Relaxed structures: P-3m1 Mg3Sb2(0001) on R-3c Al2O3(01-12)

4 cells of Mg3Sb2(0001) on 3 of Al2O3(01-12), with [11-20] along [2-1-10]; the film is strained by +4.2% and −2.9% in the plane and −0.3% along its normal. The learned potential PET-MAD placed the film on the substrate, for up to three pairs of terminations. DFT then relaxed up to 6 Å on each side of the interface, with the rest of the substrate held and the rest of the film rigid, and the same atoms of each slab alone.

The interface (60 Al, 48 Mg, 90 O and 32 Sb atoms), relaxed in r2SCAN+rVV10:
230
Lattice="4.7491 0 0 0 15.3436 0 0 0 57.6" pbc="T T F"
O 3.141 1.017 6.652
O 3.983 3.575 6.654
O 3.141 6.132 6.652
O 3.983 8.689 6.654
O 3.141 11.246 6.652
O 3.983 13.803 6.654
Al 4.614 0.123 7.061
Al 2.51 2.68 7.061
Al 4.614 5.237 7.061
Al 2.51 7.795 7.061
Al 4.614 10.352 7.061
Al 2.51 12.909 7.061
O 0.93 1.597 7.567
O 1.445 4.154 7.567
O 0.93 6.712 7.567
O 1.445 9.268 7.567
O 0.93 11.826 7.567
O 1.445 14.383 7.567
Al 2.357 0.474 8.342
Al 0.019 3.032 8.343
Al 2.357 5.589 8.342
Al 0.019 8.146 8.343
Al 2.357 10.703 8.342
Al 0.019 13.261 8.343
O 3.11 2.291 8.791
O 4.014 4.849 8.792
O 3.11 7.406 8.791
O 4.014 9.964 8.792
O 3.11 12.521 8.791
O 4.014 15.078 8.792
O 1.638 0.562 10.068
O 0.736 3.118 10.068
O 1.638 5.676 10.068
O 0.736 8.232 10.068
O 1.638 10.791 10.068
O 0.736 13.347 10.068
Al 2.376 2.348 10.454
Al 4.748 4.905 10.455
Al 2.376 7.463 10.454
Al 4.748 10.02 10.455
Al 2.376 12.577 10.454
Al 4.748 15.134 10.455
O 3.829 1.233 11.162
O 3.295 3.791 11.162
O 3.829 6.348 11.162
O 3.295 8.905 11.162
O 3.829 11.462 11.162
O 3.295 14.02 11.162
Al 2.375 0.119 11.87
Al 0 2.676 11.87
Al 2.375 5.233 11.87
Al 0 7.79 11.87
Al 2.375 10.348 11.87
Al 0 12.905 11.87
O 1.647 1.909 12.225
O 0.727 4.466 12.225
O 1.647 7.023 12.225
O 0.727 9.58 12.225
O 1.647 12.138 12.225
O 0.727 14.695 12.225
O 3.102 0.206 13.57
O 4.022 2.763 13.57
O 3.102 5.32 13.57
O 4.022 7.878 13.57
O 3.102 10.435 13.57
O 4.022 12.992 13.57
Al 2.375 1.996 13.925
Al 0 4.553 13.925
Al 2.375 7.11 13.925
Al 0 9.668 13.925
Al 2.375 12.225 13.925
Al 0 14.782 13.925
O 0.92 0.881 14.633
O 1.454 3.438 14.633
O 0.92 5.996 14.633
O 1.454 8.553 14.633
O 0.92 11.11 14.633
O 1.454 13.667 14.633
Al 0 2.323 15.342
Al 2.375 4.881 15.342
Al 0 7.438 15.342
Al 2.375 9.995 15.342
Al 0 12.552 15.342
Al 2.375 15.11 15.342
O 3.102 1.556 15.697
O 4.022 4.114 15.697
O 3.102 6.671 15.697
O 4.022 9.228 15.697
O 3.102 11.785 15.697
O 4.022 14.343 15.697
O 0.727 2.411 17.042
O 1.647 4.968 17.042
O 0.727 7.525 17.042
O 1.647 10.082 17.042
O 0.727 12.64 17.042
O 1.647 15.197 17.042
Al 2.375 1.643 17.397
Al 0 4.201 17.397
Al 2.375 6.758 17.397
Al 0 9.315 17.397
Al 2.375 11.873 17.397
Al 0 14.43 17.397
O 3.819 0.53 18.098
O 3.286 3.086 18.102
O 3.833 5.639 18.099
O 3.304 8.202 18.098
O 3.837 10.758 18.102
O 3.291 13.311 18.099
Al 4.728 1.976 18.82
Al 2.36 4.518 18.818
Al 0.014 7.082 18.791
Al 2.396 9.648 18.82
Al 0.015 12.19 18.818
Al 2.361 14.754 18.791
O 1.619 1.209 19.182
O 0.716 3.748 19.211
O 1.659 6.316 19.169
O 0.756 8.881 19.182
O 1.659 11.42 19.211
O 0.716 13.988 19.17
O 3.975 2.037 20.503
O 3.081 4.601 20.513
O 4.063 7.153 20.464
O 3.149 9.709 20.503
O 4.042 12.273 20.513
O 3.061 14.825 20.464
Al 2.306 1.327 20.883
Al 4.685 3.795 20.941
Al 2.43 6.396 20.852
Al 0.069 8.999 20.883
Al 2.439 11.466 20.941
Al 4.693 14.068 20.852
O 0.841 0.138 21.609
O 0.926 5.27 21.611
O 1.534 7.81 21.609
O 1.448 12.942 21.611
O 1.344 2.717 21.73
O 1.031 10.389 21.73
Al 0.016 6.759 22.152
Al 2.359 14.431 22.152
Al 2.355 4.277 22.331
Al 0.02 11.948 22.331
Al 4.613 1.581 22.361
Al 2.511 9.253 22.361
O 2.966 0.788 22.582
O 3.211 5.945 22.614
O 4.159 8.46 22.582
O 3.913 13.616 22.614
O 3.785 3.256 22.679
O 3.339 10.928 22.679
Mg 2.487 2.077 24.136
Mg 4.637 9.749 24.136
Mg 3.343 6.13 24.631
Mg 3.782 13.802 24.631
Sb 1.061 4.718 25.036
Sb 1.315 12.39 25.035
Sb 0.057 1.005 25.221
Sb 2.318 8.677 25.221
Mg 4.394 3.202 26.953
Mg 2.731 10.874 26.952
Mg 1.34 6.805 27.167
Mg 1.037 14.477 27.167
Sb 3.598 5.525 28.664
Sb 3.529 13.196 28.665
Sb 1.224 1.671 28.83
Sb 1.154 9.343 28.831
Mg 3.563 0.49 29.748
Mg 1.189 4.326 29.748
Mg 3.563 8.162 29.748
Mg 1.189 11.998 29.748
Mg 1.192 1.685 31.668
Mg 3.567 5.521 31.668
Mg 1.192 9.357 31.668
Mg 3.567 13.193 31.668
Sb 3.564 0.481 32.66
Sb 1.189 4.317 32.66
Sb 3.564 8.152 32.66
Sb 1.189 11.988 32.66
Mg 3.564 3.007 34.3
Mg 1.19 6.843 34.3
Mg 3.564 10.678 34.3
Mg 1.19 14.514 34.3
Sb 1.188 1.694 35.936
Sb 3.563 5.53 35.936
Sb 1.188 9.366 35.936
Sb 3.563 13.202 35.936
Mg 3.563 0.49 36.931
Mg 1.189 4.326 36.931
Mg 3.563 8.162 36.931
Mg 1.189 11.998 36.931
Mg 1.192 1.685 38.852
Mg 3.567 5.521 38.852
Mg 1.192 9.357 38.852
Mg 3.567 13.193 38.852
Sb 3.564 0.481 39.844
Sb 1.189 4.317 39.844
Sb 3.564 8.152 39.844
Sb 1.189 11.988 39.844
Mg 3.564 3.007 41.483
Mg 1.19 6.843 41.483
Mg 3.564 10.678 41.483
Mg 1.19 14.514 41.483
Sb 1.188 1.694 43.12
Sb 3.563 5.53 43.12
Sb 1.188 9.366 43.12
Sb 3.563 13.202 43.12
Mg 3.563 0.49 44.115
Mg 1.189 4.326 44.115
Mg 3.563 8.162 44.115
Mg 1.189 11.998 44.115
Mg 1.192 1.685 46.035
Mg 3.567 5.521 46.035
Mg 1.192 9.357 46.035
Mg 3.567 13.193 46.035
Sb 3.564 0.476 47.034
Sb 1.19 4.311 47.034
Sb 3.564 8.147 47.034
Sb 1.19 11.983 47.034
Mg 3.576 2.968 48.599
Mg 1.202 6.804 48.599
Mg 3.576 10.64 48.599
Mg 1.202 14.476 48.599
Sb 1.174 1.436 50.394
Sb 3.549 5.272 50.394
Sb 1.174 9.108 50.394
Sb 3.549 12.944 50.394
Mg 3.548 0.252 51.017
Mg 1.174 4.088 51.017
Mg 3.548 7.924 51.017
Mg 1.174 11.76 51.017

The strained slab of P-3m1 Mg3Sb2(0001) alone (48 Mg and 32 Sb atoms), relaxed in r2SCAN+rVV10:
80
Lattice="4.7491 0 0 0 15.3436 0 0 0 40.32" pbc="T T F"
Mg 3.535 6.047 6.942
Mg 3.604 13.721 6.944
Mg 1.545 2.237 6.99
Mg 0.849 9.907 6.984
Sb 3.913 1.027 7.486
Sb 3.23 8.698 7.483
Sb 1.138 4.875 7.58
Sb 1.253 12.546 7.577
Mg 4.15 3.229 9.382
Mg 1.66 7.039 9.448
Mg 2.991 10.903 9.377
Mg 0.739 14.711 9.447
Sb 1.228 1.703 11.109
Sb 3.578 5.535 11.105
Sb 1.173 9.374 11.11
Sb 3.571 13.206 11.104
Mg 3.575 0.512 12.088
Mg 1.2 4.348 12.088
Mg 3.575 8.184 12.088
Mg 1.2 12.02 12.088
Mg 1.204 1.707 14.008
Mg 3.578 5.543 14.008
Mg 1.204 9.379 14.008
Mg 3.578 13.214 14.008
Sb 3.575 0.503 15
Sb 1.201 4.338 15
Sb 3.575 8.174 15
Sb 1.201 12.01 15
Mg 3.576 3.029 16.639
Mg 1.201 6.865 16.639
Mg 3.576 10.7 16.639
Mg 1.201 14.536 16.639
Sb 1.2 1.716 18.276
Sb 3.574 5.552 18.276
Sb 1.2 9.388 18.276
Sb 3.574 13.224 18.276
Mg 3.575 0.512 19.271
Mg 1.2 4.348 19.271
Mg 3.575 8.184 19.271
Mg 1.2 12.02 19.271
Mg 1.204 1.707 21.191
Mg 3.578 5.543 21.191
Mg 1.204 9.379 21.191
Mg 3.578 13.214 21.191
Sb 3.575 0.503 22.183
Sb 1.201 4.338 22.183
Sb 3.575 8.174 22.183
Sb 1.201 12.01 22.183
Mg 3.576 3.029 23.823
Mg 1.201 6.865 23.823
Mg 3.576 10.7 23.823
Mg 1.201 14.536 23.823
Sb 1.2 1.716 25.459
Sb 3.574 5.552 25.459
Sb 1.2 9.388 25.459
Sb 3.574 13.224 25.459
Mg 3.575 0.512 26.454
Mg 1.2 4.348 26.454
Mg 3.575 8.184 26.454
Mg 1.2 12.02 26.454
Mg 1.204 1.707 28.375
Mg 3.578 5.543 28.375
Mg 1.204 9.379 28.375
Mg 3.578 13.214 28.375
Sb 3.576 0.498 29.374
Sb 1.201 4.333 29.374
Sb 3.576 8.169 29.374
Sb 1.201 12.005 29.374
Mg 3.588 2.99 30.939
Mg 1.213 6.826 30.939
Mg 3.588 10.662 30.939
Mg 1.213 14.498 30.939
Sb 1.186 1.458 32.734
Sb 3.56 5.294 32.734
Sb 1.186 9.13 32.734
Sb 3.56 12.966 32.734
Mg 3.56 0.274 33.356
Mg 1.185 4.11 33.356
Mg 3.56 7.946 33.356
Mg 1.185 11.782 33.356
